Relaxed surfaces of ZnPdF6 (R-3)

Miller indices refer to the conventional cell with roughly a = 5.0 Å, c = 13.7 Å. A slab's termination, or an adsorbate's site, needn't be the most stable one. Unless it was free, the lattice is the bulk crystal's, which may come from another functional.

A (01-12) slab (18 F, 3 Pd and 3 Zn atoms), relaxed in r2SCAN+rVV10:
24
Lattice="4.8703 0 0 0 5.3486 0 0 0 24.9496" pbc="T T F"
F 0.684 0.212 7.106
F 3.998 2.071 8.261
F 3.307 4.769 8.291
Pd 4.862 0.434 8.817
Zn 2.51 3.13 9.01
F 1.552 1.451 9.312
F 0.837 4.127 9.335
F 4.137 0.688 10.631
F 3.305 3.358 10.788
F 0.925 2.594 11.838
F 1.621 5.218 11.879
Zn 0 0.914 12.475
Pd 2.435 3.588 12.475
F 3.249 1.958 13.071
F 3.945 4.582 13.111
F 1.565 3.818 14.162
F 0.733 1.14 14.319
F 3.318 0.377 15.637
F 4.033 3.049 15.615
Zn 2.36 4.046 15.94
Pd 0.008 1.393 16.133
F 1.563 2.407 16.659
F 0.872 5.106 16.689
F 4.186 1.616 17.844

A (01-15) slab (60 F, 10 Pd and 10 Zn atoms), relaxed in r2SCAN+rVV10:
80
Lattice="8.7204 0 0 -2.72 9.353 0 0 0 25.7387" pbc="T T F"
F 2.531 2.587 6.563
F 1.452 7.101 6.697
F -0.53 8.884 7.243
F 0.805 4.459 7.291
F 0.36 1.869 7.971
F -0.836 6.391 7.99
Pd 1.778 3.165 8.155
Pd 0.538 7.615 8.211
F 3.267 4.377 8.355
F 1.931 9.015 8.472
Zn 1.165 0.276 8.712
F 6.993 3.736 8.903
F 5.58 8.476 8.946
F 2.741 1.633 9.106
F 1.535 6.353 9.262
Zn 4.665 1.273 9.518
F 5.299 5.695 9.609
Zn 3.371 5.895 9.559
F 6.61 0.999 9.732
F 1.027 3.665 9.925
F -0.468 8.277 9.867
F 4.848 3.071 10.265
F 3.485 7.719 10.427
Pd 6.308 4.324 10.527
F 0.375 0.896 10.707
Pd 4.882 8.992 10.654
F -0.979 5.574 10.774
F 4.324 0.367 11.249
F 2.991 5.008 11.279
F 7.335 2.998 11.461
F 5.962 7.68 11.532
Zn 0.59 2.796 11.603
Zn -0.792 7.311 11.727
F 2.525 2.293 11.852
F 1.185 7.009 11.883
F 5.563 4.923 12.247
F 6.909 0.202 12.356
F 0.758 4.471 12.68
F -0.57 9.102 12.65
Pd 3.561 1.036 12.869
Pd 2.201 5.712 12.869
F 4.971 2.322 13.088
F 3.643 6.953 13.059
F 0.212 1.869 13.383
F -1.161 6.501 13.491
F 3.216 4.415 13.855
F 1.876 9.131 13.886
Zn 5.193 4.113 14.012
Zn 3.811 8.628 14.136
F 7.16 3.744 14.207
F 5.787 8.426 14.278
F 2.798 1.704 14.49
F 1.41 6.416 14.46
F 6.747 1.175 15.032
F 5.38 5.85 14.965
Pd -0.48 2.432 15.084
Pd -1.907 7.1 15.212
F 0.916 3.705 15.312
F -0.447 8.353 15.474
F 3.375 7.759 15.814
F 4.87 3.147 15.872
F 0.511 1.072 16.007
F -0.898 5.729 16.129
Zn 2.457 0.798 16.22
Zn 1.03 5.53 16.18
F 2.867 5.071 16.477
F 4.381 0.438 16.633
F 7.542 2.948 16.793
F 6.129 7.688 16.836
Zn 5.956 1.795 17.027
F 2.47 2.409 17.267
F 1.135 7.047 17.384
Pd 3.864 3.81 17.527
Pd 2.624 8.259 17.583
F 5.237 5.033 17.749
F 6.761 0.202 17.768
F 3.596 6.965 18.448
F 4.932 2.54 18.495
F 2.949 4.323 19.041
F 1.871 8.837 19.176

A (0001) slab (36 F, 6 Pd and 6 Zn atoms), relaxed in r2SCAN+rVV10:
48
Lattice="4.8703 0 0 0 8.4355 0 0 0 27.9294" pbc="T T F"
F 3.186 0.283 8.187
F 0.792 6.802 8.232
F 0.869 1.522 8.297
F 3.387 5.498 8.294
F 3.188 2.909 8.357
F 0.792 4.13 8.397
Zn 0.015 8.356 9.053
Pd 2.429 1.583 9.38
Pd 0.014 5.468 9.388
F 1.606 0.058 10.418
F 4.068 7.033 10.413
F 4.051 1.425 10.453
F 1.665 2.81 10.632
F 4.065 4.219 10.597
F 1.586 5.599 10.587
Zn 0.007 2.856 11.732
Zn 2.433 6.976 11.652
F 0.741 1.357 12.827
F 0.815 7.121 12.83
F 3.326 8.371 12.809
F 3.228 2.854 12.87
F 0.863 4.234 12.879
F 3.223 5.585 12.872
Pd 0 0 13.965
Pd 2.435 4.218 13.965
F 1.544 0.065 15.12
F 4.055 1.315 15.099
F 1.647 2.851 15.058
F 4.008 4.201 15.051
F 1.642 5.581 15.059
F 4.13 7.078 15.103
Zn 4.864 5.58 16.197
Zn 2.438 1.46 16.277
F 3.284 2.837 17.342
F 0.806 4.216 17.332
F 3.205 5.626 17.298
F 0.802 1.403 17.516
F 0.819 7.01 17.477
F 3.265 8.377 17.511
Pd 4.856 2.968 18.541
Pd 2.442 6.853 18.549
Zn 4.855 0.079 18.877
F 4.078 4.306 19.532
F 1.483 2.938 19.636
F 1.682 5.527 19.572
F 4.001 6.913 19.633
F 4.079 1.633 19.697
F 1.685 8.153 19.743

A (01-12) slab (30 F, 5 Pd and 5 Zn atoms), relaxed in r2SCAN+rVV10 with the first 14 atoms held:
40
Lattice="4.8703 0 0 0 5.3486 0 0 0 32.1254" pbc="T T F"
F 3.237 1.934 13.025
F 3.994 4.552 13.041
F 1.678 3.822 14.222
F 0.757 1.136 14.316
F 3.311 0.407 15.497
F 4.069 3.025 15.513
Pd 0 1.371 16.063
Zn 2.435 4.045 16.063
F 1.559 2.335 16.629
F 0.802 5.066 16.613
F 4.113 1.605 17.81
F 3.192 4.268 17.904
F 1.634 0.807 19.101
F 0.876 3.538 19.085
F 0.668 0.219 7.075
F 3.974 2.076 8.228
F 3.289 4.774 8.256
Pd 4.841 0.442 8.785
Zn 2.487 3.138 8.979
F 1.525 1.461 9.293
F 0.817 4.138 9.313
F 4.12 0.693 10.598
F 3.252 3.356 10.763
F 0.897 2.616 11.887
F 1.634 5.234 11.913
Zn 4.861 0.911 12.436
Pd 2.441 3.588 12.484
Pd 2.43 4.502 19.641
Zn 0.01 1.83 19.689
F 3.973 0.126 20.239
F 3.237 2.856 20.213
F 1.618 4.735 21.362
F 0.751 2.048 21.527
F 3.345 1.281 22.832
F 4.053 3.952 22.812
Zn 2.383 4.953 23.146
Pd 0.029 2.3 23.34
F 0.896 0.665 23.897
F 1.581 3.316 23.869
F 4.202 2.523 25.05
